Relaxed point defects in In3AlAs4 (P-43m)

Each is one defect in a periodic cell, named by the atoms that it adds and removes. Nearby atoms may have rearranged, and its site needn't be the most stable one. Unless it was free, the lattice is the bulk crystal's, which may come from another functional.

Ni in place of one Al atom (Al5As24In18Ni, charge +2, atomic moments summing to 0.9 μB), relaxed in HSE06:
48
Lattice="-5.9717 -5.9717 5.9717 -5.9717 5.9717 5.9717 -5.9717 0 -11.9433" pbc="T T T"
In -8.973 0.008 -8.938
As -7.425 1.447 -7.396
In -8.958 -3.01 -6.005
Al -5.996 0.009 -5.962
In -8.972 3.017 -5.962
As -10.592 -4.629 -4.619
As -7.431 -1.445 -4.55
As -10.512 1.448 -4.549
As -4.541 1.436 -4.536
In -11.967 -3.021 -3.007
In -5.972 -2.98 -2.997
In -8.951 0.002 -2.978
In -3.007 -0.024 -2.99
In -11.902 3.02 -3.003
As -10.515 -1.453 -1.458
As -13.378 1.445 -1.47
As -4.56 -1.419 -1.418
As -16.538 -1.312 -1.365
As -7.393 1.431 -1.425
As -10.519 4.572 -1.425
In -8.962 -2.988 -0.004
Al -11.936 0.011 -0.032
Al -5.98 0.008 0.034
In -8.953 2.985 -0.004
As -13.359 -1.418 1.412
As -1.395 -1.314 1.382
As -10.515 1.434 1.422
As -7.39 4.574 1.427
As -7.405 -1.457 1.456
As -4.548 1.446 1.466
In -11.94 -2.978 2.991
In -5.95 -3.02 3.001
In -14.906 -0.025 2.981
In -8.965 0.001 2.976
In -5.995 3.02 2.995
As -10.488 -1.44 4.549
As -13.378 1.439 4.529
As -7.398 1.45 4.543
As -7.338 -4.633 4.634
As -4.558 -1.444 4.552
In -8.94 3.017 5.944
In -8.957 -3.015 5.993
Al -11.923 0.014 5.954
Al -5.977 0.01 5.976
Ni -5.974 5.947 5.976
As -7.396 -1.442 7.392
As -10.492 1.445 7.404
In -8.943 -0.008 8.934

Ni in place of one Al atom (Al5As24In18Ni, charge +1, atomic moments summing to 1.6 μB), loosely relaxed in HSE06:
48
Lattice="-5.9717 -5.9717 5.9717 -5.9717 5.9717 5.9717 -5.9717 0 -11.9433" pbc="T T T"
As -7.435 1.448 -7.39
In -8.966 -3.033 -5.991
Al -5.998 0.003 -5.964
In -8.975 3.045 -5.962
As -10.577 -4.654 -4.595
As -10.514 1.457 -4.552
As -7.434 -1.452 -4.55
As -4.552 1.437 -4.545
In -11.952 -3.033 -3.002
In -5.973 -2.983 -2.997
In -8.96 0.006 -2.994
In -3.006 -0.001 -3
In -11.909 3.041 -3.006
As -10.513 -1.452 -1.46
As -13.366 1.441 -1.472
As -4.562 -1.413 -1.433
As -16.545 -1.307 -1.367
As -7.403 1.427 -1.432
As -10.51 4.569 -1.419
In -8.961 -2.985 -0.004
Al -11.929 0.005 -0.022
Al -5.987 0.002 0.024
Ni -0.005 0.001 0.003
In -8.955 2.982 -0.003
As -13.355 -1.414 1.428
As -1.386 -1.307 1.383
As -10.506 1.429 1.429
As -7.402 4.57 1.418
As -7.407 -1.455 1.457
As -4.559 1.444 1.466
In -11.939 -2.98 2.992
In -5.967 -3.033 2.998
In -14.907 -0.003 2.992
In -8.955 0.005 2.991
In -3.009 0.001 3.008
In -5.993 3.043 2.998
As -13.367 1.44 4.539
As -7.396 1.458 4.548
As -7.352 -4.654 4.605
As -4.562 -1.461 4.557
As -10.484 -1.447 4.55
In -8.936 3.044 5.948
In -8.95 -3.034 5.982
Al -11.921 0.007 5.958
Al -5.975 0.012 5.975
As -7.388 -1.46 7.386
As -10.481 1.446 7.397
In -8.938 -0.017 8.932

Ni in place of one Al atom (Al5As24In18Ni, atomic moments summing to 2.2 μB), loosely relaxed in HSE06:
48
Lattice="-5.9717 -5.9717 5.9717 -5.9717 5.9717 5.9717 -5.9717 0 -11.9433" pbc="T T T"
In -8.941 -0.008 -8.97
As -7.409 1.444 -7.405
In -8.974 -3.001 -5.972
Al -5.979 0.006 -5.971
In -8.981 3.009 -5.987
As -10.571 -4.596 -4.601
As -7.413 -1.435 -4.544
As -10.51 1.438 -4.542
As -4.535 1.43 -4.533
In -11.942 -3.001 -3.01
In -5.972 -2.98 -2.987
In -8.957 0.002 -2.985
In -2.972 0.007 -2.967
In -11.944 3.007 -3.005
As -10.514 -1.438 -1.44
As -4.544 -1.425 -1.426
As -13.382 1.441 -1.447
As -7.401 1.433 -1.43
As -10.515 4.553 -1.434
In -8.958 -2.987 -0.003
Al -11.948 0.006 -0.013
Al -5.97 0.007 0.014
Ni -0.008 0.004 0.009
In -8.958 2.991 -0.003
As -13.374 -1.429 1.422
As -7.403 -1.439 1.437
As -1.381 -1.375 1.376
As -10.514 1.433 1.427
As -4.536 1.444 1.445
As -7.401 4.55 1.433
In -11.943 -2.98 2.984
In -5.974 -2.999 3.004
In -14.942 0.006 2.962
In -8.96 0.001 2.983
In -5.964 3.013 3.004
As -10.503 -1.436 4.543
As -4.538 -1.429 4.539
As -13.381 1.43 4.529
As -7.403 1.438 4.536
As -7.341 -4.598 4.597
In -8.938 -3.004 5.965
Al -11.939 0.004 5.968
Al -5.974 0.006 5.972
In -8.94 3.003 5.975
As -7.409 -1.429 7.404
As -10.509 1.44 7.405
In -8.978 -0.013 8.969
As -10.578 -1.359 10.578

Ni in place of one Al atom (Al5As24In18Ni, charge -1, atomic moments summing to 1.7 μB), relaxed in HSE06:
48
Lattice="-5.9717 -5.9717 5.9717 -5.9717 5.9717 5.9717 -5.9717 0 -11.9433" pbc="T T T"
As -7.403 1.431 -7.407
Al -5.974 0.004 -5.976
In -8.96 3.014 -6.014
In -8.995 -3.026 -5.95
As -10.58 -4.6 -4.6
As -7.419 -1.432 -4.555
As -4.537 1.434 -4.536
As -10.519 1.471 -4.548
In -11.92 -3.02 -3.021
In -5.978 -2.97 -2.985
In -8.971 0.016 -3.002
In -2.957 0.039 -2.956
In -11.983 3.025 -2.998
As -16.447 -1.385 -1.465
As -10.522 -1.428 -1.445
As -4.539 -1.421 -1.435
As -13.375 1.437 -1.438
As -7.402 1.435 -1.436
As -10.508 4.55 -1.435
In -8.96 -2.973 -0.002
Al -11.951 0.006 -0.005
Al -5.97 0.002 0.005
In -8.957 2.996 -0.002
As -13.381 -1.421 1.433
As -7.398 -1.433 1.447
As -10.513 1.436 1.434
As -4.542 1.434 1.432
As -7.408 4.551 1.435
As -1.461 -1.372 1.455
In -11.94 -2.969 2.983
In -5.996 -3.022 3.023
In -14.962 0.039 2.954
In -8.947 0.017 3.001
In -3.018 -0.018 3.015
In -5.933 3.02 2.99
As -13.382 1.434 4.534
As -7.398 1.472 4.547
As -7.344 -4.599 4.603
As -10.501 -1.428 4.554
As -4.562 -1.436 4.563
In -8.925 -3.021 5.947
Al -11.944 0.007 5.977
Al -5.973 0.018 5.971
In -8.952 3.021 6.011
Ni -5.967 5.846 5.962
As -7.381 -1.439 7.379
As -10.512 1.435 7.406
In -8.925 -0.019 8.924

Ni in place of one Al atom (Al5As24In18Ni, charge -2, atomic moments summing to 0.9 μB), relaxed in HSE06:
48
Lattice="-5.9717 -5.9717 5.9717 -5.9717 5.9717 5.9717 -5.9717 0 -11.9433" pbc="T T T"
As -7.421 1.424 -7.424
Al -5.984 0.009 -6.001
In -8.986 3.021 -6.044
In -9 -3.039 -5.925
As -10.552 -4.612 -4.567
As -7.407 -1.426 -4.557
As -4.557 1.442 -4.564
As -10.522 1.464 -4.549
In -11.9 -3.031 -3.02
In -5.974 -2.961 -2.972
In -14.931 -0.081 -2.976
In -8.975 0.012 -3.009
In -2.972 0.059 -2.986
In -12.016 3.021 -3.012
As -10.53 -1.415 -1.435
As -4.52 -1.42 -1.433
As -13.386 1.425 -1.435
As -7.404 1.438 -1.445
As -10.514 4.539 -1.443
In -8.96 -2.958 -0.001
Al -11.96 0.014 0.007
Al -5.96 0.009 -0.007
In -8.959 2.997 -0.002
As -13.397 -1.42 1.431
As -7.389 -1.418 1.438
As -1.386 -1.357 1.387
As -10.514 1.44 1.445
As -4.531 1.421 1.429
As -7.403 4.538 1.441
In -11.945 -2.961 2.972
In -6.016 -3.035 3.02
In -2.985 -0.08 2.972
In -8.943 0.014 3.008
In -14.945 0.059 2.982
In -5.899 3.018 3.004
As -7.392 1.464 4.545
As -7.37 -4.612 4.569
As -4.559 -1.452 4.557
As -10.513 -1.423 4.556
As -13.362 1.441 4.564
In -8.92 -3.035 5.921
Al -11.935 0.011 6.002
Al -5.973 0.001 5.971
In -8.926 3.024 6.038
As -7.386 -1.453 7.384
As -10.491 1.428 7.421
As -10.556 -1.363 10.55
Ni -11.938 0.005 11.935

Ni in place of one Al atom (Al5As24In18Ni, charge +3), relaxed in HSE06:
48
Lattice="-5.9717 -5.9717 5.9717 -5.9717 5.9717 5.9717 -5.9717 0 -11.9433" pbc="T T T"
In -8.959 0.034 -8.943
As -7.41 1.451 -7.396
In -8.95 -2.991 -5.998
Al -5.993 0.004 -5.947
In -8.98 3.012 -5.933
As -10.609 -4.678 -4.652
As -7.425 -1.441 -4.531
As -10.508 1.43 -4.542
As -4.537 1.438 -4.538
In -11.967 -3.001 -3.003
In -8.936 0.008 -2.961
In -3.015 -0.039 -2.995
In -11.889 3.015 -3.008
In -5.971 2.983 -2.984
As -10.499 -1.455 -1.459
As -13.377 1.45 -1.457
As -4.566 -1.411 -1.409
As -7.389 1.441 -1.417
As -10.528 4.574 -1.42
As -16.589 -1.291 -1.315
In -8.956 -2.991 -0.005
Al -11.928 0.003 -0.041
Al -5.991 0.007 0.042
Ni -0.01 0.001 0.009
In -8.961 2.981 -0.004
As -1.347 -1.305 1.325
As -13.352 -1.415 1.407
As -10.524 1.438 1.416
As -7.393 4.573 1.418
As -7.414 -1.458 1.455
As -4.542 1.453 1.46
In -5.947 -3 2.994
In -14.901 -0.043 2.991
In -8.977 0.004 2.958
In -11.943 2.983 2.98
In -6.029 3.016 3.001
As -10.488 -1.445 4.527
As -4.544 -1.447 4.545
As -13.377 1.435 4.531
As -7.408 1.43 4.54
As -7.306 -4.675 4.647
Al -11.921 -0.003 5.943
In -8.941 3.008 5.926
In -8.96 -2.997 5.995
Al -5.972 0.008 5.972
As -7.402 -1.442 7.398
As -10.51 1.444 7.396
In -8.955 0.034 8.942

Ni in place of one Al atom (Al5As24In18Ni, charge -3), loosely relaxed in HSE06:
48
Lattice="-5.9717 -5.9717 5.9717 -5.9717 5.9717 5.9717 -5.9717 0 -11.9433" pbc="T T T"
In -8.899 -0.105 -9.013
As -10.507 -1.428 -7.392
As -7.399 1.425 -7.43
As -10.63 4.652 -7.273
In -8.996 3.019 -6.072
Ni -11.931 -5.958 -5.967
Al -11.938 -0.001 -5.961
Al -5.962 0.023 -5.993
In -9.017 -3.024 -5.89
As -13.238 4.651 -4.656
As -10.623 -4.643 -4.642
As -13.367 -1.432 -4.533
As -7.392 -1.409 -4.542
As -4.528 1.446 -4.539
As -10.516 1.466 -4.538
In -11.872 -3.026 -3.035
In -5.961 -2.944 -2.955
In -8.965 0.028 -2.996
In -12.046 3.022 -3.014
In -14.975 -0.1 -2.92
In -2.914 0.09 -2.933
As -10.525 -1.398 -1.422
As -4.493 -1.418 -1.413
As -13.401 1.432 -1.412
As -7.39 1.45 -1.43
As -10.514 4.544 -1.447
In -8.952 -2.942 0.006
Al -11.968 0.023 0.017
Al -5.933 0.022 0
In -8.951 3.02 0.005
As -13.404 -1.42 1.43
As -7.378 -1.4 1.437
As -4.497 1.43 1.427
As -10.512 1.453 1.446
As -7.387 4.539 1.462
In -14.983 0.09 2.943
In -11.94 -2.947 2.973
In -8.938 0.029 3.008
In -5.853 3.019 3.031
In -6.028 -3.024 3.051
As -10.51 -1.407 4.558
As -13.372 1.446 4.555
As -7.386 1.465 4.553
As -7.275 -4.644 4.655
In -8.882 -3.025 5.9
Al -11.94 0.023 6.01
In -8.901 3.02 6.085
As -10.502 1.429 7.442
